Relaxed structures from a DFT study of the Ir vacancy at the 1/2⟨110⟩ 60° dislocation in Ir (Fm-3m)

They can include metastable forms and reference structures, such as a clean host or a free molecule. Learned potentials proposed many of the starting structures, and made any amorphous part.

The defect in the dipole's cell (Ir629), relaxed in PBEsol with the first 429 atoms held:
629
Lattice="41.2196 0 -0.6772 1.2199 26.5685 0.7014 0 0 8.1259" pbc="T T T"
Ir 34.02 0.874 -0.262
Ir 29.19 1.041 -0.292
Ir 24.336 1.26 -0.314
Ir 38.848 0.854 -0.192
Ir 35.643 3.057 -0.193
Ir 30.854 3.17 -0.224
Ir 26.027 3.374 -0.24
Ir 32.51 5.323 -0.163
Ir 27.737 5.492 -0.171
Ir 22.82 5.698 -0.175
Ir 40.429 3.069 -0.131
Ir 37.247 5.254 -0.142
Ir 34.148 7.5 -0.118
Ir 38.822 7.468 -0.115
Ir 29.502 7.641 -0.119
Ir 24.94 7.872 -0.109
Ir 20.484 8.04 -0.073
Ir 35.735 9.694 -0.085
Ir 40.367 9.702 -0.11
Ir 31.114 9.81 -0.072
Ir 26.536 10.019 -0.053
Ir 37.292 11.902 -0.063
Ir 38.824 14.131 -0.053
Ir 40.341 16.377 -0.074
Ir 41.806 18.627 -0.056
Ir 16.011 7.983 0.024
Ir 32.693 11.983 -0.032
Ir 28.119 12.183 -0.007
Ir 34.266 14.157 0.003
Ir 29.71 14.351 0.036
Ir 35.823 16.353 0.028
Ir 31.289 16.51 0.081
Ir 37.31 18.581 0.092
Ir 32.864 18.65 0.14
Ir 28.342 18.902 0.157
Ir 35.217 20.875 0.216
Ir 30.177 21.048 0.21
Ir 11.497 7.925 0.259
Ir 40.238 20.882 0.269
Ir 36.831 23.016 0.337
Ir 31.897 23.159 0.285
Ir 27.056 23.379 0.269
Ir 28.732 25.497 0.338
Ir 8.376 9.992 0.387
Ir 5.27 12.09 0.448
Ir 6.76 14.384 0.36
Ir 3.665 16.476 0.445
Ir 38.463 25.213 0.425
Ir 33.594 25.281 0.363
Ir 2.274 7.549 0.544
Ir 6.922 7.704 0.468
Ir 3.773 9.811 0.503
Ir 2.172 14.21 0.516
Ir 41.779 23.073 0.463
Ir 2.463 0.949 0.604
Ir 3.997 3.19 0.607
Ir 0.762 5.301 0.563
Ir 5.506 5.436 0.586
Ir 0.671 11.952 0.553
Ir 7.292 1.122 0.678
Ir 8.803 3.365 0.669
Ir 10.305 5.602 0.677
Ir 13.699 3.519 0.879
Ir 21.9 1.357 1.022
Ir 18.641 3.585 1.041
Ir 36.431 0.846 1.119
Ir 31.609 0.943 1.074
Ir 26.766 1.15 1.052
Ir 33.252 3.097 1.143
Ir 28.447 3.265 1.122
Ir 23.597 3.489 1.104
Ir 15.245 5.711 1.092
Ir 38.034 3.048 1.187
Ir 34.88 5.274 1.2
Ir 39.614 5.263 1.228
Ir 30.131 5.398 1.186
Ir 25.317 5.599 1.183
Ir 20.22 5.746 1.175
Ir 36.484 7.469 1.239
Ir 41.159 7.496 1.235
Ir 31.819 7.558 1.235
Ir 27.206 7.746 1.238
Ir 18.258 8.008 1.315
Ir 22.705 7.995 1.259
Ir 33.421 9.737 1.276
Ir 38.051 9.682 1.26
Ir 28.818 9.905 1.289
Ir 24.265 10.141 1.319
Ir 34.992 11.925 1.309
Ir 39.591 11.913 1.266
Ir 30.401 12.073 1.334
Ir 36.546 14.123 1.334
Ir 41.104 14.159 1.255
Ir 38.084 16.353 1.338
Ir 3.972 20.985 1.343
Ir 2.131 25.277 1.271
Ir 25.842 12.299 1.363
Ir 31.987 14.239 1.375
Ir 27.432 14.466 1.405
Ir 33.558 16.403 1.414
Ir 39.549 18.618 1.397
Ir 5.482 23.209 1.39
Ir 6.988 25.452 1.382
Ir 13.752 7.978 1.495
Ir 29.015 16.632 1.451
Ir 35.088 18.574 1.476
Ir 30.62 18.785 1.506
Ir 32.638 20.94 1.566
Ir 37.769 20.859 1.583
Ir 27.77 21.151 1.564
Ir 29.471 23.274 1.63
Ir 9.222 7.81 1.74
Ir 10.664 10.097 1.656
Ir 7.565 12.187 1.735
Ir 5.95 16.577 1.71
Ir 39.316 23.04 1.737
Ir 34.341 23.053 1.656
Ir 36.027 25.218 1.743
Ir 31.159 25.386 1.703
Ir 26.309 25.604 1.682
Ir 6.079 9.893 1.807
Ir 4.466 14.286 1.794
Ir 40.907 25.24 1.843
Ir 0.049 0.886 1.904
Ir 1.602 3.119 1.934
Ir 3.131 5.362 1.928
Ir 4.603 7.618 1.871
Ir 1.461 9.747 1.895
Ir 2.972 12.011 1.86
Ir 1.386 16.41 1.887
Ir 2.84 18.652 1.851
Ir 4.875 1.031 1.997
Ir 6.399 3.274 1.99
Ir 7.892 5.521 1.958
Ir 11.224 3.461 2.081
Ir 16.165 3.555 2.34
Ir 12.782 5.647 2.277
Ir 34.02 0.874 2.447
Ir 29.19 1.041 2.416
Ir 24.336 1.26 2.395
Ir 21.138 3.581 2.435
Ir 1.477 20.935 2.418
Ir 38.848 0.854 2.517
Ir 35.643 3.057 2.515
Ir 30.854 3.17 2.485
Ir 26.027 3.374 2.469
Ir 32.51 5.323 2.546
Ir 27.737 5.492 2.538
Ir 17.706 5.741 2.507
Ir 22.82 5.698 2.534
Ir 40.429 3.069 2.577
Ir 37.247 5.254 2.567
Ir 34.148 7.5 2.59
Ir 38.822 7.468 2.594
Ir 29.502 7.641 2.589
Ir 24.94 7.872 2.6
Ir 20.484 8.04 2.636
Ir 35.735 9.694 2.624
Ir 40.367 9.702 2.598
Ir 31.114 9.81 2.636
Ir 37.292 11.902 2.645
Ir 40.341 16.377 2.635
Ir 16.011 7.983 2.732
Ir 26.536 10.019 2.656
Ir 32.693 11.983 2.677
Ir 28.119 12.183 2.702
Ir 38.824 14.131 2.655
Ir 34.266 14.157 2.712
Ir 29.71 14.351 2.745
Ir 35.823 16.353 2.737
Ir 41.806 18.627 2.653
Ir 3.046 23.114 2.665
Ir 4.559 25.355 2.693
Ir 31.289 16.51 2.79
Ir 37.31 18.581 2.8
Ir 32.864 18.65 2.849
Ir 28.342 18.902 2.866
Ir 35.217 20.875 2.925
Ir 30.177 21.048 2.919
Ir 11.497 7.925 2.968
Ir 40.238 20.882 2.977
Ir 36.831 23.016 3.045
Ir 31.897 23.159 2.993
Ir 27.056 23.379 2.977
Ir 28.732 25.497 3.046
Ir 8.376 9.992 3.096
Ir 6.76 14.384 3.069
Ir 5.106 18.754 3.079
Ir 38.463 25.213 3.134
Ir 33.594 25.281 3.072
Ir 6.922 7.704 3.177
Ir 3.773 9.811 3.212
Ir 5.27 12.09 3.156
Ir 2.172 14.21 3.225
Ir 3.665 16.476 3.154
Ir 41.779 23.073 3.171
Ir 2.463 0.949 3.312
Ir 3.997 3.19 3.316
Ir 0.762 5.301 3.272
Ir 5.506 5.436 3.295
Ir 2.274 7.549 3.253
Ir 0.671 11.952 3.262
Ir 7.292 1.122 3.386
Ir 8.803 3.365 3.377
Ir 10.305 5.602 3.386
Ir 13.699 3.519 3.587
Ir 21.9 1.357 3.731
Ir 18.641 3.585 3.749
Ir 36.431 0.846 3.828
Ir 31.609 0.943 3.783
Ir 26.766 1.15 3.761
Ir 28.447 3.265 3.831
Ir 23.597 3.489 3.813
Ir 15.245 5.711 3.801
Ir 38.034 3.048 3.895
Ir 33.252 3.097 3.852
Ir 34.88 5.274 3.908
Ir 39.614 5.263 3.937
Ir 30.131 5.398 3.894
Ir 25.317 5.599 3.892
Ir 20.22 5.746 3.883
Ir 36.484 7.469 3.947
Ir 41.159 7.496 3.944
Ir 31.819 7.558 3.943
Ir 27.206 7.746 3.947
Ir 18.258 8.008 4.023
Ir 22.705 7.995 3.968
Ir 33.421 9.737 3.985
Ir 38.051 9.682 3.968
Ir 28.818 9.905 3.998
Ir 24.265 10.141 4.028
Ir 34.992 11.925 4.018
Ir 39.591 11.913 3.974
Ir 30.401 12.073 4.043
Ir 36.546 14.123 4.043
Ir 41.104 14.159 3.963
Ir 38.084 16.353 4.047
Ir 2.131 25.277 3.98
Ir 25.842 12.299 4.071
Ir 31.987 14.239 4.084
Ir 27.432 14.466 4.114
Ir 33.558 16.403 4.122
Ir 39.549 18.618 4.106
Ir 3.972 20.985 4.051
Ir 5.482 23.209 4.098
Ir 6.988 25.452 4.091
Ir 13.752 7.978 4.203
Ir 29.015 16.632 4.16
Ir 35.088 18.574 4.184
Ir 30.62 18.785 4.215
Ir 32.638 20.94 4.275
Ir 37.769 20.859 4.292
Ir 27.77 21.151 4.273
Ir 29.471 23.274 4.339
Ir 9.222 7.81 4.449
Ir 10.664 10.097 4.365
Ir 7.565 12.187 4.444
Ir 5.95 16.577 4.419
Ir 39.316 23.04 4.446
Ir 34.341 23.053 4.365
Ir 31.159 25.386 4.411
Ir 26.309 25.604 4.39
Ir 6.079 9.893 4.516
Ir 4.466 14.286 4.503
Ir 36.027 25.218 4.452
Ir 0.049 0.886 4.613
Ir 1.602 3.119 4.642
Ir 3.131 5.362 4.637
Ir 4.603 7.618 4.579
Ir 1.461 9.747 4.604
Ir 2.972 12.011 4.569
Ir 1.386 16.41 4.595
Ir 2.84 18.652 4.56
Ir 40.907 25.24 4.552
Ir 4.875 1.031 4.705
Ir 6.399 3.274 4.699
Ir 7.892 5.521 4.667
Ir 11.224 3.461 4.79
Ir 16.165 3.555 5.048
Ir 12.782 5.647 4.985
Ir 29.19 1.041 5.125
Ir 24.336 1.26 5.103
Ir 21.138 3.581 5.144
Ir 1.477 20.935 5.127
Ir 34.02 0.874 5.156
Ir 38.848 0.854 5.226
Ir 35.643 3.057 5.224
Ir 30.854 3.17 5.194
Ir 26.027 3.374 5.178
Ir 27.737 5.492 5.246
Ir 17.706 5.741 5.216
Ir 22.82 5.698 5.243
Ir 40.429 3.069 5.286
Ir 32.51 5.323 5.254
Ir 37.247 5.254 5.275
Ir 34.148 7.5 5.299
Ir 38.822 7.468 5.302
Ir 29.502 7.641 5.298
Ir 24.94 7.872 5.308
Ir 20.484 8.04 5.344
Ir 35.735 9.694 5.333
Ir 40.367 9.702 5.307
Ir 31.114 9.81 5.345
Ir 40.341 16.377 5.343
Ir 16.011 7.983 5.441
Ir 26.536 10.019 5.365
Ir 37.292 11.902 5.354
Ir 32.693 11.983 5.385
Ir 28.119 12.183 5.411
Ir 38.824 14.131 5.364
Ir 34.266 14.157 5.42
Ir 35.823 16.353 5.446
Ir 41.806 18.627 5.361
Ir 3.046 23.114 5.374
Ir 4.559 25.355 5.402
Ir 29.71 14.351 5.454
Ir 31.289 16.51 5.499
Ir 37.31 18.581 5.509
Ir 32.864 18.65 5.557
Ir 28.342 18.902 5.574
Ir 35.217 20.875 5.634
Ir 30.177 21.048 5.628
Ir 11.497 7.925 5.676
Ir 40.238 20.882 5.686
Ir 31.897 23.159 5.702
Ir 27.056 23.379 5.686
Ir 8.376 9.992 5.804
Ir 6.76 14.384 5.778
Ir 5.106 18.754 5.788
Ir 36.831 23.016 5.754
Ir 38.463 25.213 5.842
Ir 33.594 25.281 5.78
Ir 28.732 25.497 5.755
Ir 6.922 7.704 5.885
Ir 3.773 9.811 5.921
Ir 5.27 12.09 5.865
Ir 2.172 14.21 5.933
Ir 3.665 16.476 5.862
Ir 41.779 23.073 5.88
Ir 2.463 0.949 6.021
Ir 3.997 3.19 6.024
Ir 0.762 5.301 5.981
Ir 5.506 5.436 6.003
Ir 2.274 7.549 5.961
Ir 0.671 11.952 5.971
Ir 7.292 1.122 6.095
Ir 8.803 3.365 6.086
Ir 10.305 5.602 6.094
Ir 13.699 3.519 6.296
Ir 21.9 1.357 6.439
Ir 36.431 0.846 6.537
Ir 31.609 0.943 6.492
Ir 26.766 1.15 6.47
Ir 28.447 3.265 6.539
Ir 23.597 3.489 6.521
Ir 18.641 3.585 6.458
Ir 15.245 5.711 6.509
Ir 38.034 3.048 6.604
Ir 33.252 3.097 6.561
Ir 34.88 5.274 6.617
Ir 39.614 5.263 6.645
Ir 30.131 5.398 6.603
Ir 25.317 5.599 6.6
Ir 20.22 5.746 6.592
Ir 36.484 7.469 6.656
Ir 41.159 7.496 6.652
Ir 31.819 7.558 6.652
Ir 27.206 7.746 6.655
Ir 18.258 8.008 6.732
Ir 22.705 7.995 6.677
Ir 33.421 9.737 6.694
Ir 38.051 9.682 6.677
Ir 28.818 9.905 6.707
Ir 24.265 10.141 6.737
Ir 34.992 11.925 6.726
Ir 39.591 11.913 6.683
Ir 41.104 14.159 6.672
Ir 2.131 25.277 6.689
Ir 30.401 12.073 6.752
Ir 25.842 12.299 6.78
Ir 36.546 14.123 6.752
Ir 31.987 14.239 6.792
Ir 27.432 14.466 6.823
Ir 33.558 16.403 6.831
Ir 38.084 16.353 6.755
Ir 39.549 18.618 6.814
Ir 3.972 20.985 6.76
Ir 5.482 23.209 6.807
Ir 6.988 25.452 6.799
Ir 13.752 7.978 6.912
Ir 29.015 16.632 6.869
Ir 35.088 18.574 6.893
Ir 30.62 18.785 6.923
Ir 32.638 20.94 6.983
Ir 37.769 20.859 7.001
Ir 27.77 21.151 6.981
Ir 29.471 23.274 7.048
Ir 10.664 10.097 7.074
Ir 5.95 16.577 7.128
Ir 34.341 23.053 7.074
Ir 31.159 25.386 7.12
Ir 26.309 25.604 7.099
Ir 9.222 7.81 7.158
Ir 6.079 9.893 7.224
Ir 7.565 12.187 7.153
Ir 4.466 14.286 7.211
Ir 39.316 23.04 7.155
Ir 36.027 25.218 7.16
Ir 0.049 0.886 7.322
Ir 3.131 5.362 7.346
Ir 4.603 7.618 7.288
Ir 1.461 9.747 7.313
Ir 2.972 12.011 7.277
Ir 1.386 16.41 7.304
Ir 2.84 18.652 7.269
Ir 40.907 25.24 7.261
Ir 4.875 1.031 7.414
Ir 1.602 3.119 7.351
Ir 6.399 3.274 7.407
Ir 7.892 5.521 7.376
Ir 11.224 3.461 7.498
Ir 12.782 5.647 7.694
Ir 16.165 3.555 7.757
Ir 1.477 20.935 7.836
Ir 21.138 3.581 7.852
Ir 17.706 5.741 7.925
Ir 3.046 23.114 8.083
Ir 4.559 25.355 8.11
Ir 5.106 18.754 8.497
Ir 21.996 10.232 -0.01
Ir 23.563 12.404 0.025
Ir 17.474 10.25 0.075
Ir 18.997 12.512 0.072
Ir 25.144 14.571 0.064
Ir 15.954 14.69 0.14
Ir 20.549 14.7 0.091
Ir 26.724 16.741 0.108
Ir 22.112 16.889 0.121
Ir 12.946 10.178 0.213
Ir 14.444 12.435 0.159
Ir 11.353 14.572 0.23
Ir 23.687 19.075 0.16
Ir 25.378 21.24 0.207
Ir 9.859 12.287 0.305
Ir 23.892 25.695 0.314
Ir 12.149 1.299 0.776
Ir 17.028 1.385 0.949
Ir 19.731 10.264 1.379
Ir 21.282 12.472 1.397
Ir 22.848 14.652 1.432
Ir 15.215 10.22 1.491
Ir 16.724 12.468 1.463
Ir 13.654 14.64 1.535
Ir 18.247 14.716 1.472
Ir 24.423 16.828 1.469
Ir 15.181 16.908 1.527
Ir 19.792 16.929 1.482
Ir 12.054 19.035 1.546
Ir 26.031 19.001 1.513
Ir 16.707 19.131 1.532
Ir 21.368 19.123 1.52
Ir 8.793 21.141 1.482
Ir 13.549 21.279 1.505
Ir 18.26 21.336 1.545
Ir 10.295 23.386 1.458
Ir 15.087 23.509 1.525
Ir 11.823 25.626 1.456
Ir 12.154 12.373 1.579
Ir 9.054 14.484 1.646
Ir 10.548 16.767 1.585
Ir 7.403 18.868 1.626
Ir 23.005 21.308 1.556
Ir 24.652 23.468 1.613
Ir 19.863 23.553 1.58
Ir 16.654 25.741 1.567
Ir 21.482 25.748 1.646
Ir 9.722 1.216 2.072
Ir 14.585 1.352 2.225
Ir 19.468 1.396 2.348
Ir 21.996 10.232 2.698
Ir 23.562 12.404 2.733
Ir 17.474 10.247 2.783
Ir 19.003 12.486 2.779
Ir 25.144 14.571 2.773
Ir 20.546 14.701 2.801
Ir 26.725 16.742 2.817
Ir 22.11 16.893 2.831
Ir 6.398 21.055 2.808
Ir 7.89 23.301 2.781
Ir 12.695 23.458 2.84
Ir 9.409 25.543 2.773
Ir 12.945 10.179 2.923
Ir 14.444 12.431 2.867
Ir 11.351 14.571 2.939
Ir 15.953 14.688 2.851
Ir 12.861 16.842 2.9
Ir 17.472 16.955 2.871
Ir 9.715 18.959 2.923
Ir 14.415 19.092 2.897
Ir 19.006 19.144 2.886
Ir 23.711 19.075 2.868
Ir 11.175 21.217 2.851
Ir 25.38 21.24 2.915
Ir 15.922 21.296 2.895
Ir 20.632 21.341 2.903
Ir 17.473 23.549 2.907
Ir 14.236 25.697 2.859
Ir 9.86 12.288 3.013
Ir 8.245 16.679 2.994
Ir 22.257 23.529 2.953
Ir 23.891 25.694 3.022
Ir 19.07 25.761 2.97
Ir 12.148 1.301 3.486
Ir 17.028 1.385 3.657
Ir 19.732 10.261 4.089
Ir 21.282 12.472 4.107
Ir 22.848 14.652 4.14
Ir 15.215 10.219 4.199
Ir 16.725 12.473 4.171
Ir 13.654 14.641 4.243
Ir 18.245 14.713 4.175
Ir 24.423 16.829 4.178
Ir 15.186 16.912 4.222
Ir 19.782 16.938 4.193
Ir 12.048 19.032 4.245
Ir 26.034 19.001 4.223
Ir 21.372 19.126 4.222
Ir 8.793 21.14 4.191
Ir 13.563 21.269 4.215
Ir 18.255 21.331 4.239
Ir 10.295 23.386 4.166
Ir 15.088 23.515 4.225
Ir 11.824 25.626 4.165
Ir 12.159 12.382 4.287
Ir 10.551 16.77 4.292
Ir 7.401 18.868 4.335
Ir 23 21.305 4.263
Ir 24.651 23.468 4.322
Ir 19.862 23.552 4.287
Ir 16.653 25.738 4.274
Ir 9.054 14.484 4.354
Ir 21.473 25.739 4.355
Ir 9.721 1.216 4.781
Ir 14.585 1.352 4.934
Ir 19.468 1.396 5.056
Ir 21.996 10.232 5.407
Ir 23.562 12.404 5.442
Ir 17.474 10.247 5.492
Ir 19.003 12.486 5.487
Ir 25.144 14.571 5.482
Ir 20.545 14.702 5.508
Ir 26.725 16.742 5.526
Ir 22.11 16.893 5.537
Ir 17.471 16.96 5.535
Ir 19.003 19.144 5.549
Ir 6.398 21.054 5.518
Ir 7.89 23.3 5.49
Ir 12.695 23.458 5.547
Ir 9.409 25.543 5.482
Ir 12.946 10.18 5.63
Ir 14.444 12.431 5.577
Ir 11.351 14.571 5.649
Ir 15.953 14.686 5.555
Ir 12.861 16.841 5.603
Ir 9.715 18.959 5.632
Ir 14.41 19.091 5.56
Ir 23.711 19.075 5.577
Ir 11.175 21.217 5.558
Ir 25.38 21.241 5.624
Ir 15.92 21.298 5.56
Ir 20.633 21.341 5.605
Ir 17.473 23.548 5.611
Ir 14.236 25.697 5.567
Ir 9.86 12.288 5.721
Ir 8.245 16.68 5.703
Ir 22.258 23.529 5.663
Ir 23.891 25.695 5.73
Ir 19.069 25.761 5.679
Ir 12.15 1.299 6.195
Ir 17.027 1.385 6.365
Ir 19.731 10.264 6.799
Ir 21.281 12.472 6.816
Ir 22.848 14.653 6.847
Ir 15.216 10.219 6.908
Ir 16.724 12.467 6.879
Ir 13.654 14.641 6.95
Ir 18.246 14.719 6.876
Ir 24.423 16.828 6.887
Ir 15.182 16.909 6.917
Ir 19.791 16.93 6.903
Ir 12.05 19.035 6.946
Ir 26.031 19.001 6.933
Ir 16.707 19.13 6.907
Ir 21.367 19.122 6.92
Ir 8.793 21.142 6.899
Ir 13.548 21.278 6.927
Ir 18.259 21.336 6.934
Ir 10.295 23.386 6.874
Ir 15.086 23.509 6.925
Ir 11.823 25.626 6.873
Ir 12.154 12.373 6.998
Ir 10.549 16.766 7.001
Ir 7.404 18.868 7.046
Ir 23.005 21.308 6.972
Ir 24.652 23.469 7.031
Ir 19.863 23.552 6.995
Ir 16.654 25.741 6.982
Ir 9.055 14.484 7.063
Ir 21.482 25.748 7.066
Ir 9.722 1.215 7.49
Ir 14.583 1.35 7.642
Ir 19.469 1.397 7.765
Ir 6.4 21.054 8.226
Ir 7.889 23.301 8.198
Ir 9.408 25.544 8.19
Ir 12.864 16.843 8.314
Ir 17.486 16.929 8.267
Ir 9.738 18.96 8.34
Ir 14.378 19.098 8.291
Ir 19.038 19.138 8.282
Ir 11.17 21.221 8.266
Ir 15.903 21.324 8.289
Ir 20.632 21.339 8.316
Ir 12.688 23.46 8.256
Ir 17.474 23.546 8.322
Ir 14.248 25.675 8.278
Ir 8.246 16.681 8.411
Ir 22.255 23.528 8.371
Ir 19.069 25.759 8.387

The defect in the perfect supercell (Ir242), relaxed in PBEsol with the first 42 atoms held:
242
Lattice="21.1117 0 1.3543 11.7287 19.9043 1.3543 0 0 8.1259" pbc="T T T"
Ir 7.037 6.635 1.354
Ir 8.601 8.846 1.354
Ir 7.819 4.423 2.709
Ir 9.383 6.635 2.709
Ir 6.255 8.846 2.709
Ir 10.947 8.846 2.709
Ir 25.021 8.846 2.709
Ir 17.202 11.058 2.709
Ir 21.894 11.058 2.709
Ir 18.766 13.27 2.709
Ir 20.33 15.481 2.709
Ir 7.037 6.635 4.063
Ir 8.601 8.846 4.063
Ir 19.548 11.058 4.063
Ir 24.239 11.058 4.063
Ir 21.112 13.27 4.063
Ir 7.819 4.423 5.417
Ir 9.383 6.635 5.417
Ir 6.255 8.846 5.417
Ir 10.947 8.846 5.417
Ir 25.021 8.846 5.417
Ir 17.202 11.058 5.417
Ir 21.894 11.058 5.417
Ir 18.766 13.27 5.417
Ir 20.33 15.481 5.417
Ir 7.037 6.635 6.772
Ir 8.601 8.846 6.772
Ir 19.548 11.058 6.772
Ir 24.239 11.058 6.772
Ir 21.112 13.27 6.772
Ir 7.819 4.423 8.126
Ir 9.383 6.635 8.126
Ir 6.255 8.846 8.126
Ir 10.947 8.846 8.126
Ir 25.021 8.846 8.126
Ir 17.202 11.058 8.126
Ir 21.894 11.058 8.126
Ir 18.766 13.27 8.126
Ir 20.33 15.481 8.126
Ir 19.548 11.058 9.48
Ir 24.239 11.058 9.48
Ir 21.112 13.27 9.48
Ir 2.333 0.001 1.348
Ir 16.454 -0.001 1.333
Ir 17.997 2.176 1.334
Ir 7.033 0 1.355
Ir 11.731 -0.001 1.355
Ir 3.908 2.213 1.353
Ir 8.601 2.21 1.355
Ir 13.3 2.209 1.354
Ir 5.473 4.423 1.354
Ir 10.166 4.422 1.355
Ir 14.862 4.418 1.354
Ir 11.73 6.633 1.355
Ir 16.422 6.632 1.354
Ir 13.294 8.845 1.354
Ir 10.164 11.059 1.355
Ir 14.855 11.06 1.354
Ir 11.727 13.272 1.355
Ir 13.287 15.486 1.354
Ir 4.666 0.001 2.71
Ir 9.385 -0.001 2.71
Ir 14.086 0 2.703
Ir 18.767 0 2.682
Ir 1.557 2.207 2.708
Ir 6.253 2.21 2.709
Ir 10.949 2.211 2.71
Ir 15.648 2.204 2.711
Ir 20.317 2.193 2.695
Ir 3.125 4.421 2.708
Ir 12.513 4.421 2.708
Ir 17.205 4.412 2.703
Ir 21.89 4.418 2.707
Ir 4.691 6.635 2.709
Ir 14.076 6.632 2.709
Ir 18.768 6.633 2.707
Ir 23.456 6.633 2.709
Ir 15.64 8.843 2.71
Ir 20.33 8.846 2.709
Ir 7.818 11.058 2.709
Ir 12.509 11.062 2.71
Ir 26.585 11.06 2.708
Ir 9.38 13.271 2.708
Ir 14.072 13.272 2.709
Ir 23.459 13.27 2.709
Ir 28.15 13.27 2.71
Ir 10.943 15.493 2.703
Ir 15.635 15.484 2.708
Ir 25.022 15.482 2.71
Ir 29.714 15.487 2.707
Ir 12.501 17.699 2.712
Ir 17.199 17.694 2.71
Ir 21.894 17.693 2.71
Ir 26.59 17.696 2.707
Ir 31.263 17.726 2.688
Ir 2.333 0 4.07
Ir 7.035 0.001 4.062
Ir 11.754 -0.001 4.063
Ir 16.427 0.004 4.062
Ir 3.908 2.213 4.064
Ir 8.602 2.211 4.063
Ir 13.296 2.212 4.063
Ir 17.982 2.203 4.064
Ir 5.473 4.423 4.063
Ir 10.166 4.423 4.063
Ir 14.856 4.42 4.063
Ir 19.546 4.415 4.062
Ir 11.73 6.635 4.063
Ir 16.429 6.611 4.063
Ir 21.11 6.631 4.063
Ir 13.293 8.847 4.063
Ir 17.983 8.842 4.063
Ir 22.676 8.846 4.063
Ir 10.165 11.062 4.064
Ir 14.856 11.058 4.064
Ir 11.72 13.294 4.064
Ir 16.419 13.269 4.063
Ir 25.804 13.27 4.065
Ir 13.293 15.485 4.064
Ir 17.983 15.481 4.064
Ir 22.676 15.481 4.064
Ir 27.371 15.486 4.062
Ir 14.853 17.692 4.064
Ir 19.547 17.693 4.064
Ir 24.241 17.691 4.063
Ir 28.943 17.711 4.051
Ir 4.689 0.001 5.417
Ir 9.387 0 5.417
Ir 14.087 0 5.424
Ir 18.765 0 5.444
Ir 1.559 2.208 5.42
Ir 6.254 2.212 5.417
Ir 10.95 2.211 5.417
Ir 15.648 2.205 5.415
Ir 20.317 2.194 5.43
Ir 3.127 4.422 5.417
Ir 12.513 4.421 5.418
Ir 17.206 4.412 5.424
Ir 21.89 4.418 5.419
Ir 4.69 6.634 5.417
Ir 14.076 6.632 5.417
Ir 18.768 6.633 5.418
Ir 23.456 6.634 5.416
Ir 15.64 8.842 5.416
Ir 20.33 8.847 5.417
Ir 7.819 11.059 5.418
Ir 12.509 11.062 5.417
Ir 26.585 11.058 5.418
Ir 9.381 13.271 5.42
Ir 14.073 13.272 5.418
Ir 23.458 13.27 5.418
Ir 28.15 13.273 5.418
Ir 10.944 15.492 5.424
Ir 15.636 15.483 5.419
Ir 25.024 15.483 5.418
Ir 29.715 15.49 5.419
Ir 12.5 17.7 5.417
Ir 17.2 17.694 5.417
Ir 21.896 17.694 5.418
Ir 26.592 17.697 5.418
Ir 31.278 17.701 5.418
Ir 32.833 19.9 5.419
Ir 2.338 0.003 6.772
Ir 7.035 0 6.772
Ir 11.731 -0.001 6.772
Ir 16.457 -0.002 6.793
Ir 21.077 0.002 6.794
Ir 3.904 2.211 6.772
Ir 8.603 2.21 6.771
Ir 13.3 2.208 6.772
Ir 17.997 2.178 6.793
Ir 5.473 4.424 6.771
Ir 10.165 4.421 6.771
Ir 14.861 4.418 6.772
Ir 19.546 4.417 6.774
Ir 11.73 6.633 6.771
Ir 16.422 6.633 6.772
Ir 21.11 6.635 6.771
Ir 13.294 8.845 6.772
Ir 17.985 8.845 6.771
Ir 22.676 8.845 6.773
Ir 10.164 11.059 6.772
Ir 14.855 11.06 6.772
Ir 11.727 13.272 6.772
Ir 16.419 13.272 6.771
Ir 25.804 13.271 6.771
Ir 13.287 15.487 6.773
Ir 17.982 15.483 6.771
Ir 22.676 15.481 6.772
Ir 27.371 15.486 6.774
Ir 14.849 17.696 6.773
Ir 19.547 17.694 6.772
Ir 24.241 17.691 6.774
Ir 28.943 17.711 6.787
Ir 4.689 0.001 8.126
Ir 9.385 0 8.126
Ir 1.559 2.208 8.123
Ir 6.254 2.212 8.126
Ir 10.951 2.211 8.126
Ir 15.66 2.197 8.125
Ir 20.312 2.186 8.125
Ir 3.128 4.422 8.126
Ir 12.513 4.421 8.126
Ir 17.208 4.416 8.126
Ir 21.889 4.417 8.125
Ir 4.69 6.635 8.125
Ir 14.076 6.633 8.126
Ir 18.767 6.629 8.126
Ir 23.45 6.623 8.125
Ir 15.639 8.845 8.126
Ir 20.33 8.846 8.126
Ir 7.819 11.059 8.127
Ir 12.509 11.06 8.126
Ir 26.586 11.061 8.127
Ir 9.382 13.275 8.127
Ir 14.073 13.272 8.127
Ir 23.459 13.27 8.127
Ir 28.15 13.27 8.126
Ir 10.941 15.489 8.126
Ir 15.636 15.483 8.127
Ir 25.021 15.482 8.126
Ir 29.714 15.489 8.13
Ir 12.488 17.708 8.128
Ir 17.198 17.694 8.126
Ir 21.895 17.692 8.127
Ir 26.59 17.696 8.13
Ir 31.263 17.729 8.147
Ir 21.075 0.002 9.46
Ir 19.547 4.416 9.477
Ir 21.111 6.635 9.481
Ir 17.985 8.845 9.48
Ir 22.674 8.843 9.48
Ir 16.419 13.271 9.481
Ir 25.81 13.281 9.481
Ir 17.983 15.483 9.481
Ir 22.676 15.481 9.481
Ir 27.372 15.488 9.482
Ir 14.848 17.696 9.481
Ir 19.546 17.694 9.481
Ir 24.245 17.694 9.481
Ir 28.949 17.72 9.483
Ir 25.811 19.901 9.481
